Relaxed structures: P4/nmm PrOCl(001) on I-42d CuInSe2(110)

6 cells of PrOCl(001) on 2 of CuInSe2(110), with [100] along [1-10]; the film is strained by +0.6% and −4.8% in the plane and +2.6% along its normal. The learned potential PET-MAD placed the film on the substrate, for up to three pairs of terminations. DFT then relaxed up to 6 Å on each side of the interface, with the rest of the substrate held and the rest of the film rigid, and the same atoms of each slab alone.

The interface (36 Cl, 22 Cu, 22 In, 36 O, 36 Pr and 44 Se atoms), relaxed in r2SCAN+rVV10:
196
Lattice="4.7131 6.689 0 -9.4933 6.689 0 0 0 56" pbc="T T F"
Se -6.941 7.616 6.758
Se 0.162 7.616 6.758
Se -2.388 4.078 6.925
Se -4.778 10.767 6.925
In -9.012 6.515 7.629
In -1.908 6.515 7.629
Cu -6.826 9.763 7.646
Cu 0.277 9.763 7.646
Cu -6.184 6.815 8.867
Cu 0.919 6.815 8.867
Se -5.91 4.343 8.97
Se 1.193 4.343 8.97
In -1.187 3.265 9.072
In -3.577 9.954 9.072
Se -3.761 7.378 9.202
Se 3.342 7.378 9.202
Se -7.209 7.451 10.971
Se -0.106 7.451 10.971
In -4.744 3.377 11.094
In 2.359 3.377 11.094
Cu -2.399 6.683 11.078
Cu 4.705 6.683 11.078
Se -2.302 4.273 11.228
Se -4.692 10.962 11.228
Se -1.115 0.937 13.019
Se -3.506 7.626 13.019
Cu -1.195 3.345 13.142
In -5.942 6.689 13.142
In 1.161 6.689 13.142
Cu -3.585 10.034 13.142
Se 1.099 4.08 13.266
Se -1.291 10.769 13.266
Se -2.453 4.08 15.064
Se -4.843 10.769 15.064
In 0 0 15.188
Cu -4.747 3.344 15.188
Cu 2.357 3.344 15.188
In -2.39 6.689 15.188
Se -7.057 7.626 15.312
Se 0.046 7.626 15.312
Se -5.862 4.282 17.11
Se 1.241 4.282 17.11
In -1.195 3.345 17.234
Cu -5.942 6.689 17.234
Cu 1.161 6.689 17.234
In -3.585 10.034 17.234
Se -3.648 7.424 17.357
Se 3.455 7.424 17.357
Se -7.199 7.424 19.156
Se -0.096 7.424 19.156
Cu 0 0 19.279
In -4.747 3.344 19.279
In 2.357 3.344 19.279
Cu -2.39 6.689 19.279
Se -2.31 4.282 19.403
Se -4.701 10.971 19.403
Se -1.115 0.937 21.202
Se -3.506 7.626 21.202
Cu -1.195 3.345 21.325
In -5.942 6.689 21.325
In 1.161 6.689 21.325
Cu -3.585 10.034 21.325
Se 1.099 4.08 21.449
Se -1.291 10.769 21.449
Se -2.533 4.127 23.186
Cu -7.052 9.944 23.289
Se -4.771 10.707 23.291
In -4.723 13.314 23.311
In -2.462 6.727 23.419
Se -0.037 7.692 23.448
Cu -4.829 3.424 23.469
Se -7.005 7.557 23.557
Se 1.247 4.359 25.065
In -1.101 3.319 25.195
Se 3.337 7.442 25.311
Cu 1.014 6.745 25.368
Se -5.855 4.329 25.47
In -3.577 10.045 25.555
Cu -6.053 6.767 25.712
Se -3.693 7.422 25.652
Cu -1.965 6.453 26.906
Cu -9.342 6.658 26.866
In 0.384 9.595 27.04
In -7.139 9.944 27.096
Se -2.089 4.13 27.435
Se 0.172 7.142 27.536
Se -4.895 11.116 27.544
Se -7.334 7.495 27.605
Cl 1.292 4.092 29.563
Cl 3.574 7.467 29.692
Cl -4.43 3.142 29.839
Cl -2.089 6.407 29.921
Cl -4.957 8.511 29.885
Cl -2.597 11.796 29.901
Pr -1.541 3.558 31.127
Pr 0.827 6.912 31.112
Pr -7.826 7.978 31.116
Pr -5.451 11.346 31.136
Pr -4.695 5.806 31.291
Pr -2.353 9.127 31.287
O -0.324 5.213 32.309
O 2.006 8.574 32.327
O -6.682 9.692 32.327
O 0.064 2.439 32.368
O 2.416 5.782 32.372
O -4.314 13.03 32.353
O -3.079 4.643 32.481
O -6.3 6.921 32.5
O -3.513 7.46 32.524
O -0.714 7.994 32.465
O -3.939 10.262 32.51
O -1.147 10.796 32.499
Pr 1.243 4.107 33.599
Pr 3.593 7.458 33.593
Pr -1.892 6.319 33.677
Pr -5.125 8.594 33.704
Pr 0.45 9.668 33.697
Pr -2.751 11.929 33.705
Cl -1.522 3.554 35.021
Cl -4.687 5.783 35.021
Cl 0.834 6.898 35.021
Cl -7.851 8.013 35.021
Cl -2.33 9.128 35.021
Cl -5.494 11.358 35.021
Cl 1.238 4.113 36.798
Cl -1.927 6.343 36.798
Cl 3.594 7.458 36.798
Cl -5.091 8.573 36.798
Cl 0.43 9.687 36.798
Cl -2.735 11.917 36.798
Pr -1.524 3.556 38.156
Pr -4.689 5.786 38.156
Pr 0.832 6.9 38.156
Pr -7.853 8.015 38.156
Pr -2.332 9.13 38.156
Pr -5.497 11.36 38.156
O 0.058 2.441 39.423
O -3.107 4.671 39.423
O -0.346 5.228 39.378
O 2.414 5.785 39.423
O -6.271 6.9 39.423
O -3.511 7.457 39.378
O -0.75 8.015 39.423
O 2.01 8.572 39.378
O -6.675 9.687 39.378
O -3.915 10.245 39.423
O -1.154 10.802 39.378
O -4.319 13.032 39.378
Pr 1.237 4.114 40.644
Pr -1.928 6.344 40.644
Pr 3.593 7.459 40.644
Pr -5.092 8.574 40.644
Pr 0.429 9.688 40.644
Pr -2.736 11.918 40.644
Cl -1.522 3.554 42.003
Cl -4.687 5.783 42.003
Cl 0.834 6.898 42.003
Cl -7.851 8.013 42.003
Cl -2.33 9.128 42.003
Cl -5.494 11.358 42.003
Cl 1.238 4.113 43.78
Cl -1.927 6.343 43.78
Cl 3.594 7.458 43.78
Cl -5.091 8.573 43.78
Cl 0.43 9.687 43.78
Cl -2.735 11.917 43.78
Pr -1.523 3.557 45.177
Pr -4.687 5.787 45.177
Pr 0.834 6.902 45.177
Pr -7.852 8.017 45.177
Pr -2.331 9.132 45.177
Pr -5.495 11.361 45.177
O -0.342 5.231 46.419
O -3.506 7.461 46.419
O 2.015 8.576 46.419
O -6.671 9.691 46.419
O -1.15 10.806 46.419
O -4.314 13.035 46.419
O 0.063 2.443 46.463
O -3.102 4.673 46.463
O 2.419 5.787 46.463
O -6.266 6.902 46.463
O -0.745 8.017 46.463
O -3.909 10.247 46.463
Pr 1.239 4.118 47.708
Pr -1.925 6.347 47.708
Pr 3.596 7.462 47.708
Pr -5.09 8.577 47.708
Pr 0.431 9.692 47.708
Pr -2.733 11.922 47.708
Cl -1.522 3.557 49.164
Cl -4.686 5.787 49.164
Cl 0.835 6.902 49.164
Cl -7.851 8.017 49.164
Cl -2.329 9.131 49.164
Cl -5.494 11.361 49.164

The strained slab of P4/nmm PrOCl(001) alone (36 Cl, 36 O and 36 Pr atoms), relaxed in r2SCAN+rVV10:
108
Lattice="4.7131 6.689 0 -9.4933 6.689 0 0 0 33.6" pbc="T T F"
Cl 1.228 4.115 7.138
Cl -1.937 6.345 7.138
Cl 3.584 7.459 7.138
Cl -5.101 8.575 7.138
Cl 0.42 9.689 7.138
Cl -2.745 11.919 7.138
Pr -1.533 3.558 8.576
Pr -4.698 5.788 8.576
Pr 0.823 6.903 8.576
Pr -7.862 8.017 8.576
Pr -2.341 9.132 8.576
Pr -5.506 11.362 8.576
O 0.049 2.443 9.848
O -3.115 4.673 9.848
O -0.355 5.23 9.789
O 2.406 5.787 9.848
O -6.28 6.902 9.848
O -3.519 7.46 9.789
O -0.759 8.017 9.848
O 2.002 8.575 9.789
O -6.684 9.689 9.789
O -3.923 10.247 9.848
O -1.163 10.804 9.789
O -4.327 13.034 9.789
Pr 1.227 4.115 11.061
Pr -1.937 6.345 11.061
Pr 3.584 7.46 11.061
Pr -5.101 8.575 11.061
Pr 0.42 9.689 11.061
Pr -2.745 11.919 11.061
Cl -1.533 3.557 12.422
Cl -4.697 5.787 12.422
Cl 0.824 6.902 12.422
Cl -7.862 8.017 12.422
Cl -2.341 9.132 12.422
Cl -5.505 11.361 12.422
Cl 1.227 4.117 14.199
Cl -1.938 6.346 14.199
Cl 3.583 7.461 14.199
Cl -5.102 8.576 14.199
Cl 0.419 9.691 14.199
Cl -2.745 11.921 14.199
Pr -1.535 3.559 15.556
Pr -4.7 5.789 15.556
Pr 0.821 6.904 15.556
Pr -7.864 8.019 15.556
Pr -2.343 9.134 15.556
Pr -5.507 11.363 15.556
O 0.047 2.444 16.824
O -3.118 4.674 16.824
O -0.357 5.231 16.779
O 2.403 5.789 16.824
O -6.282 6.904 16.824
O -3.521 7.461 16.779
O -0.761 8.019 16.824
O 2 8.576 16.779
O -6.686 9.691 16.779
O -3.926 10.248 16.824
O -1.165 10.805 16.779
O -4.329 13.035 16.779
Pr 1.226 4.118 18.045
Pr -1.939 6.347 18.045
Pr 3.582 7.462 18.045
Pr -5.103 8.577 18.045
Pr 0.418 9.692 18.045
Pr -2.746 11.922 18.045
Cl -1.533 3.557 19.404
Cl -4.697 5.787 19.404
Cl 0.824 6.902 19.404
Cl -7.862 8.017 19.404
Cl -2.341 9.132 19.404
Cl -5.505 11.361 19.404
Cl 1.227 4.117 21.181
Cl -1.938 6.346 21.181
Cl 3.583 7.461 21.181
Cl -5.102 8.576 21.181
Cl 0.419 9.691 21.181
Cl -2.745 11.921 21.181
Pr -1.534 3.561 22.578
Pr -4.698 5.791 22.578
Pr 0.823 6.905 22.578
Pr -7.863 8.02 22.578
Pr -2.342 9.135 22.578
Pr -5.506 11.365 22.578
O -0.353 5.235 23.82
O -3.517 7.464 23.82
O 2.004 8.579 23.82
O -6.682 9.694 23.82
O -1.161 10.809 23.82
O -4.325 13.039 23.82
O 0.052 2.446 23.864
O -3.113 4.676 23.864
O 2.408 5.791 23.864
O -6.277 6.906 23.864
O -0.756 8.021 23.864
O -3.92 10.25 23.864
Pr 1.228 4.121 25.109
Pr -1.936 6.351 25.109
Pr 3.585 7.466 25.109
Pr -5.101 8.581 25.109
Pr 0.42 9.695 25.109
Pr -2.744 11.925 25.109
Cl -1.533 3.561 26.565
Cl -4.697 5.79 26.565
Cl 0.824 6.905 26.565
Cl -7.861 8.02 26.565
Cl -2.34 9.135 26.565
Cl -5.505 11.365 26.565
